Relaxed surfaces of Pb2Cu5Al5 (Cmmm)

Miller indices refer to the conventional cell with roughly a = 5.4 Å, b = 9.3 Å, c = 8.2 Å. A slab's termination, or an adsorbate's site, needn't be the most stable one. Unless it was free, the lattice is the bulk crystal's, which may come from another functional.

A (010) slab (10 Al, 10 Cu and 4 Pb atoms), relaxed in r2SCAN with the first 10 atoms held:
24
Lattice="5.4395 0 0 0 8.0981 0 0 0 22.1307" pbc="T T F"
Cu 2.72 0 10.306
Pb 0 1.958 10.306
Al 2.72 4.049 10.306
Pb 0 6.14 10.306
Cu 2.72 2.026 11.825
Cu 2.72 6.072 11.825
Al 1.36 0 12.613
Al 4.08 0 12.613
Al 1.36 4.049 12.613
Al 4.08 4.049 12.613
Cu 0 2.017 7.639
Cu 0 6.081 7.639
Al 1.375 4.049 7.747
Al 4.064 4.049 7.747
Al 1.364 0 8.054
Al 4.076 0 8.054
Cu 2.72 2.061 8.434
Cu 2.72 6.037 8.434
Cu 0 2.07 13.323
Cu 0 6.028 13.323
Cu 0 0 14.617
Pb 2.72 2.006 14.77
Pb 2.72 6.092 14.77
Al 0 4.049 15.003

A (010) slab (10 Al, 10 Cu and 4 Pb atoms), relaxed in r2SCAN with the first 12 atoms held:
24
Lattice="5.4395 0 0 0 8.0981 0 0 0 22.1307" pbc="T T F"
Cu 0 2.017 6.389
Cu 0 6.081 6.389
Al 1.375 4.049 6.497
Al 4.064 4.049 6.497
Al 1.364 0 6.804
Al 4.076 0 6.804
Cu 2.72 2.061 7.184
Cu 2.72 6.037 7.184
Cu 2.72 0 9.056
Pb 0 1.958 9.056
Al 2.72 4.049 9.056
Pb 0 6.14 9.056
Cu 2.72 2.046 10.6
Cu 2.72 6.052 10.6
Al 1.383 0 11.26
Al 4.057 0 11.26
Al 1.38 4.049 11.396
Al 4.06 4.049 11.396
Cu 0 2.07 12.033
Cu 0 6.029 12.033
Cu 0 0 13.277
Pb 2.72 1.98 13.51
Pb 2.72 6.118 13.51
Al 0 4.049 13.762

A (010) slab (10 Al, 10 Cu and 4 Pb atoms), relaxed in r2SCAN with the first 12 atoms held:
24
Lattice="5.4395 0 0 0 8.0981 0 0 0 22.1307" pbc="T T F"
Al 0 4.049 5.877
Pb 2.72 2.006 6.111
Pb 2.72 6.092 6.111
Cu 0 0 6.264
Cu 0 2.07 7.558
Cu 0 6.028 7.558
Al 1.36 0 8.268
Al 4.08 0 8.268
Al 1.36 4.049 8.268
Al 4.08 4.049 8.268
Cu 2.72 2.026 9.056
Cu 2.72 6.072 9.056
Pb 0 2.003 10.442
Pb 0 6.095 10.442
Cu 2.72 0 10.551
Al 2.72 4.049 10.672
Cu 2.72 2.068 12.448
Cu 2.72 6.03 12.448
Al 1.358 0 12.751
Al 4.082 0 12.751
Cu 0 2.019 13.128
Cu 0 6.079 13.128
Al 1.375 4.049 13.177
Al 4.064 4.049 13.177

A (010) slab with H added as an adsorbate (20 Al, 20 Cu, 1 H and 8 Pb atoms), relaxed in r2SCAN with the first 24 atoms held:
49
Lattice="5.4395 8.0981 0 -5.4395 8.0981 0 0 0 22.1307" pbc="T T F"
Cu 0 2.017 6.389
Cu 0 6.081 6.389
Cu 0 10.115 6.389
Cu 0 14.179 6.389
Al -1.375 4.049 6.497
Al 1.375 4.049 6.497
Al -1.375 12.147 6.497
Al 1.375 12.147 6.497
Al -4.076 8.098 6.804
Al -1.364 8.098 6.804
Al 1.364 8.098 6.804
Al 4.076 8.098 6.804
Cu -2.72 6.037 7.184
Cu 2.72 6.037 7.184
Cu -2.72 10.16 7.184
Cu 2.72 10.16 7.184
Pb 0 1.958 9.056
Al -2.72 4.049 9.056
Al 2.72 4.049 9.056
Pb 0 6.14 9.056
Cu -2.72 8.098 9.056
Cu 2.72 8.098 9.056
Pb 0 10.056 9.056
Pb 0 14.238 9.056
Cu 2.551 6.015 10.623
Cu -2.912 6.09 10.607
Cu -2.534 10.132 10.581
Cu 2.804 10.155 10.627
Al 4.07 7.993 11.145
Al -1.356 7.975 11.193
Al 1.403 8.136 11.274
Al -4.052 8.266 11.344
Al -1.322 12.26 11.333
Al 1.42 3.85 11.449
Al -1.335 4.232 11.351
Al 1.425 12.098 11.396
Cu -0.032 10.159 11.898
Cu -0.298 2.085 12.018
Cu 0.239 14.164 12.052
Cu 0.338 5.986 12.159
Cu -0.1 8.121 13.246
Cu 5.186 8.127 13.257
Pb 2.998 6.135 13.529
Pb -2.471 6.166 13.497
Pb 2.612 10.009 13.529
Pb -2.421 10.103 13.51
Al -0.039 3.969 13.673
Al 0.031 12.133 13.71
H 0.039 3.935 15.259

A (010) slab with H added as an adsorbate (20 Al, 20 Cu, 1 H and 8 Pb atoms), relaxed in r2SCAN with the first 24 atoms held:
49
Lattice="5.4395 8.0981 0 -5.4395 8.0981 0 0 0 22.1307" pbc="T T F"
Al 0 4.049 5.877
Al 0 12.147 5.877
Pb -2.72 6.092 6.111
Pb 2.72 6.092 6.111
Pb -2.72 10.104 6.111
Pb 2.72 10.104 6.111
Cu 0 0 6.264
Cu 0 8.098 6.264
Cu 0 2.07 7.558
Cu 0 6.028 7.558
Cu 0 10.168 7.558
Cu 0 14.126 7.558
Al -1.36 4.049 8.268
Al 1.36 4.049 8.268
Al -4.08 8.098 8.268
Al -1.36 8.098 8.268
Al 1.36 8.098 8.268
Al 4.08 8.098 8.268
Al -1.36 12.147 8.268
Al 1.36 12.147 8.268
Cu -2.72 6.072 9.056
Cu 2.72 6.072 9.056
Cu -2.72 10.124 9.056
Cu 2.72 10.124 9.056
Pb -0.071 1.982 10.388
Pb -0.071 6.116 10.388
Pb 0.071 10.08 10.388
Pb 0.071 14.214 10.388
Cu -2.72 8.078 10.515
Cu 2.72 8.119 10.515
Al 2.72 4.049 10.641
Al -2.72 4.049 10.679
Cu 2.72 6.063 12.131
Cu -2.72 10.133 12.131
Cu -2.72 6.03 12.511
Cu 2.72 10.166 12.511
Al -4.075 8.124 12.726
Al -1.365 8.124 12.726
Al 1.365 8.072 12.726
Al 4.075 8.072 12.726
Cu -0.024 2.025 13.07
Cu -0.024 6.073 13.07
Cu 0.024 10.123 13.07
Cu 0.024 14.171 13.07
Al -1.375 4.049 13.224
Al 1.401 4.049 13.199
Al -1.401 12.147 13.199
Al 1.375 12.147 13.224
H 2.72 4.049 14.36

A (010) slab with H added as an adsorbate (20 Al, 20 Cu, 1 H and 8 Pb atoms), relaxed in r2SCAN with the first 24 atoms held:
49
Lattice="5.4395 8.0981 0 -5.4395 8.0981 0 0 0 22.1307" pbc="T T F"
Cu 0 2.017 6.389
Cu 0 6.081 6.389
Cu 0 10.115 6.389
Cu 0 14.179 6.389
Al -1.375 4.049 6.497
Al 1.375 4.049 6.497
Al -1.375 12.147 6.497
Al 1.375 12.147 6.497
Al -4.076 8.098 6.804
Al -1.364 8.098 6.804
Al 1.364 8.098 6.804
Al 4.076 8.098 6.804
Cu -2.72 6.037 7.184
Cu 2.72 6.037 7.184
Cu -2.72 10.16 7.184
Cu 2.72 10.16 7.184
Pb 0 1.958 9.056
Al -2.72 4.049 9.056
Al 2.72 4.049 9.056
Pb 0 6.14 9.056
Cu -2.72 8.098 9.056
Cu 2.72 8.098 9.056
Pb 0 10.056 9.056
Pb 0 14.238 9.056
Cu -2.767 6.046 10.591
Cu 2.767 6.046 10.591
Cu -2.833 10.187 10.629
Cu 2.833 10.187 10.629
Al -4.05 8.082 11.232
Al -1.382 8.091 11.166
Al 1.382 8.091 11.166
Al 4.05 8.082 11.232
Al -1.374 12.119 11.348
Al 1.374 12.119 11.348
Cu 0 2.092 11.623
Al -1.369 4.217 11.633
Al 1.369 4.217 11.633
Cu 0 10.089 12.035
Cu 0 14.186 11.999
Cu 0 7.927 13.188
Cu 0 0.327 13.253
Cu 0 5.464 13.422
Pb -2.984 6.151 13.54
Pb 2.984 6.151 13.54
Pb -2.534 10.037 13.506
Pb 2.534 10.037 13.506
Al 0 12.132 13.684
Al 0 3.058 13.876
H 0 6.839 14.365

A (010) slab (20 Al, 20 Cu and 8 Pb atoms), relaxed in r2SCAN with the first 24 atoms held:
48
Lattice="5.4395 8.0981 0 -5.4395 8.0981 0 0 0 22.1307" pbc="T T F"
Cu 0 2.017 6.389
Cu 0 6.081 6.389
Cu 0 10.115 6.389
Cu 0 14.179 6.389
Al -1.375 4.049 6.497
Al 1.375 4.049 6.497
Al -1.375 12.147 6.497
Al 1.375 12.147 6.497
Al -4.076 8.098 6.804
Al -1.364 8.098 6.804
Al 1.364 8.098 6.804
Al 4.076 8.098 6.804
Cu -2.72 6.037 7.184
Cu 2.72 6.037 7.184
Cu -2.72 10.16 7.184
Cu 2.72 10.16 7.184
Pb 0 1.958 9.056
Al -2.72 4.049 9.056
Al 2.72 4.049 9.056
Pb 0 6.14 9.056
Cu -2.72 8.098 9.056
Cu 2.72 8.098 9.056
Pb 0 10.056 9.056
Pb 0 14.238 9.056
Cu 2.542 6.035 10.627
Cu -2.922 6.073 10.62
Cu -2.568 10.137 10.598
Cu 2.827 10.146 10.619
Al 4.078 7.978 11.143
Al -1.358 7.973 11.158
Al -1.311 4.213 11.299
Al -4.04 8.223 11.337
Al 1.407 8.167 11.313
Al -1.311 12.272 11.324
Al 1.432 3.903 11.431
Al 1.436 12.068 11.416
Cu -0.197 2.066 11.936
Cu -0.075 10.157 11.912
Cu 0.315 6.015 12.126
Cu 0.275 14.143 12.096
Cu -0.208 8.128 13.238
Cu 5.193 8.131 13.246
Pb -2.375 6.098 13.542
Pb 3.032 6.104 13.54
Pb 2.771 10.124 13.532
Pb -2.503 10.15 13.529
Al -0.041 3.952 13.708
Al 0.009 12.093 13.712
